Relaxed surfaces of Sr2Ni9Sn (Cmmm)

Miller indices refer to the conventional cell with roughly a = 5.1 Å, b = 8.9 Å, c = 8.0 Å. A slab's termination, or an adsorbate's site, needn't be the most stable one. Unless it was free, the lattice is the bulk crystal's, which may come from another functional.

A (010) slab (27 Ni, 3 Sn and 6 Sr atoms, net moment 12.4 μB), relaxed in r2SCAN with the first 12 atoms held:
36
Lattice="5.032 0 0 0 7.9679 0 0 0 27.2798" pbc="T T F"
Ni 2.516 1.94 12.201
Ni 2.516 6.028 12.201
Ni 1.258 0 12.828
Ni 3.774 0 12.828
Ni 1.258 3.984 12.828
Ni 3.774 3.984 12.828
Ni 0 1.94 13.454
Ni 0 6.028 13.454
Ni 0 0 15.078
Sr 2.516 1.834 15.078
Sn 0 3.984 15.078
Sr 2.516 6.134 15.078
Ni 0 1.97 7.826
Ni 0 5.998 7.826
Ni 1.238 0 8.422
Ni 3.794 0 8.422
Ni 1.204 3.984 8.39
Ni 3.828 3.984 8.39
Ni 2.516 1.969 8.608
Ni 2.516 5.999 8.608
Ni 2.516 0 10.549
Sr 0 1.851 10.595
Sn 2.516 3.984 10.553
Sr 0 6.117 10.595
Ni 0 1.971 16.76
Ni 0 5.997 16.76
Ni 1.218 0 17.271
Ni 3.814 0 17.271
Ni 1.226 3.984 17.383
Ni 3.806 3.984 17.383
Ni 2.516 1.94 17.974
Ni 2.516 6.028 17.974
Ni 2.516 0 19.254
Sn 2.516 3.984 19.599
Sr 0 1.858 19.708
Sr 0 6.11 19.708

A (110) slab (27 Ni, 3 Sn and 6 Sr atoms, net moment 11.1 μB), relaxed in r2SCAN with the first 12 atoms held:
36
Lattice="5.1568 0 0 0 7.9679 0 0 0 27.1735" pbc="T T F"
Ni 0.056 1.94 12.092
Ni 0.056 6.028 12.092
Ni 1.474 0 12.885
Ni 4.052 0 12.885
Sn 1.474 3.984 12.885
Ni 4.052 3.984 12.885
Ni 2.892 1.94 13.677
Ni 2.892 6.028 13.677
Ni 2.825 0 15.081
Sr 0.247 1.834 15.081
Ni 2.825 3.984 15.081
Sr 0.247 6.134 15.081
Ni 2.524 1.897 7.954
Ni 2.524 6.07 7.954
Sn 4.019 3.984 8.154
Ni 1.359 0 8.62
Ni 3.942 0 8.606
Ni 1.458 3.984 8.593
Ni 0.17 1.958 9.01
Ni 0.17 6.009 9.01
Ni 0.142 3.984 10.61
Ni 0.129 0 10.678
Sr 2.72 1.884 10.71
Sr 2.72 6.084 10.71
Ni 2.759 1.944 16.537
Ni 2.759 6.024 16.537
Ni 1.656 0 17.302
Ni 4.113 0 17.296
Ni 1.622 3.984 17.298
Sn 4.152 3.984 17.268
Ni 0.468 1.954 18.04
Ni 0.468 6.014 18.04
Ni 0.316 0 19.258
Ni 0.418 3.984 19.326
Sr 2.953 1.92 19.653
Sr 2.953 6.048 19.653

A (001) slab (18 Ni, 2 Sn and 4 Sr atoms, net moment 6.8 μB), relaxed in r2SCAN with the first 12 atoms held:
24
Lattice="5.032 0 0 2.516 4.5013 0 0 0 29.2918" pbc="T T F"
Sr 0 0 11.474
Ni 2.516 1.624 11.58
Ni 5.032 2.877 11.58
Sn 2.516 0 13.624
Ni 1.258 2.251 13.624
Ni 3.774 2.251 13.624
Ni 2.516 1.624 15.668
Ni 5.032 2.877 15.668
Sr 0 0 15.774
Ni 2.516 0 17.608
Ni 1.258 2.251 17.608
Ni 3.774 2.251 17.608
Sr 0 0 7.397
Ni 2.516 1.498 7.839
Ni 5.032 3.004 7.839
Ni 1.258 2.251 9.641
Ni 3.774 2.251 9.641
Ni 2.516 0 9.672
Sr 0 0 19.508
Ni 2.516 1.528 19.523
Ni 5.032 2.973 19.523
Ni 1.258 2.251 21.412
Ni 3.774 2.251 21.412
Sn 2.516 0 21.791

A (111) slab (27 Ni, 3 Sn and 6 Sr atoms, net moment 11.4 μB), relaxed in r2SCAN with the first 14 atoms held:
36
Lattice="5.1568 0 0 2.4551 9.0984 0 0 0 26.3473" pbc="T T F"
Sr 2.702 3.251 10.954
Ni 5.347 7.234 11.547
Sn 1.474 0.308 11.839
Ni 4.052 0.308 11.839
Ni 5.28 4.857 11.839
Ni 5.213 2.481 12.132
Sr 2.702 6.463 12.725
Ni 2.892 1.716 13.52
Ni 1.474 3.797 13.763
Ni 4.052 3.797 13.763
Ni 5.28 8.346 13.763
Ni 5.213 5.879 14.005
Sr 5.403 1.131 14.801
Ni 2.892 5.113 15.393
Sn 3.972 2.479 7.818
Ni 0.133 0.222 8.024
Ni 1.408 2.363 8.178
Ni 2.637 6.873 8.215
Ni 2.534 4.531 8.479
Sr 5.167 8.423 8.574
Ni 5.316 3.98 9.476
Ni 5.254 1.483 9.967
Ni 3.967 5.916 9.952
Ni 6.515 5.939 9.973
Ni 2.501 8.09 10.142
Ni 2.816 2.735 15.657
Ni 4.06 7.264 15.716
Sn 6.608 7.29 15.7
Ni 2.726 0.316 16.005
Sr 5.418 4.38 16.765
Ni 2.922 8.76 17.298
Ni 4.116 1.648 17.455
Ni 1.602 1.726 17.517
Ni 2.869 6.227 17.519
Ni 2.86 3.808 17.707
Sr 5.41 8.168 18.742

A (010) slab (54 Ni, 6 Sn and 12 Sr atoms, net moment 25.2 μB), relaxed in r2SCAN:
72
Lattice="5.032 0 0 0 15.9357 0 0 0 28.904" pbc="T T F"
Sr 0 9.717 7.617
Sn 2.516 12.119 7.738
Sr 0 14.601 7.763
Ni 2.516 7.856 8.123
Ni 2.516 1.899 9.262
Ni 2.516 9.941 9.261
Ni 2.516 5.944 9.38
Ni 2.516 14.041 9.474
Ni 0 1.958 9.612
Ni 1.306 3.914 9.92
Ni 3.726 3.914 9.92
Ni 1.219 11.955 9.931
Ni 3.813 11.955 9.931
Ni 1.228 7.968 10.025
Ni 3.804 7.968 10.025
Ni 1.246 0.031 10.119
Ni 3.786 0.031 10.119
Ni 0 5.935 10.164
Ni 0 9.926 10.538
Ni 0 13.981 10.56
Sr 2.516 1.855 12.122
Sn 0 3.997 12.109
Sr 2.516 6.129 12.166
Ni 0 7.976 12.209
Sr 2.516 9.816 12.209
Sn 0 11.931 12.254
Sr 2.516 14.031 12.28
Ni 0 15.838 12.283
Ni 0 1.932 13.797
Ni 0 6.013 13.797
Ni 0 9.895 13.871
Ni 0 13.957 13.893
Ni 1.251 3.96 14.387
Ni 3.781 3.96 14.387
Ni 1.256 7.957 14.451
Ni 3.776 7.957 14.451
Ni 1.265 11.927 14.517
Ni 3.767 11.927 14.517
Ni 1.26 15.925 14.453
Ni 3.772 15.925 14.453
Ni 2.516 1.927 15.033
Ni 2.516 5.99 15.011
Ni 2.516 9.899 15.107
Ni 2.516 13.981 15.107
Sn 2.516 3.964 16.65
Sr 0 6.063 16.624
Ni 2.516 7.87 16.621
Ni 2.516 0.008 16.695
Sr 0 1.848 16.695
Sr 0 14.097 16.738
Sr 0 9.823 16.782
Sn 2.516 11.965 16.795
Ni 2.516 6.013 18.344
Ni 2.516 1.958 18.366
Ni 2.516 13.903 18.74
Ni 1.27 7.999 18.785
Ni 3.762 7.999 18.785
Ni 1.288 0 18.879
Ni 3.744 0 18.879
Ni 1.297 3.987 18.973
Ni 3.735 3.987 18.973
Ni 1.21 11.882 18.984
Ni 3.822 11.882 18.984
Ni 2.516 9.926 19.292
Ni 0 6.073 19.43
Ni 0 13.912 19.524
Ni 0 1.973 19.643
Ni 0 9.867 19.642
Ni 0 15.824 20.781
Sr 2.516 6.634 21.141
Sn 0 4.151 21.166
Sr 2.516 1.749 21.287
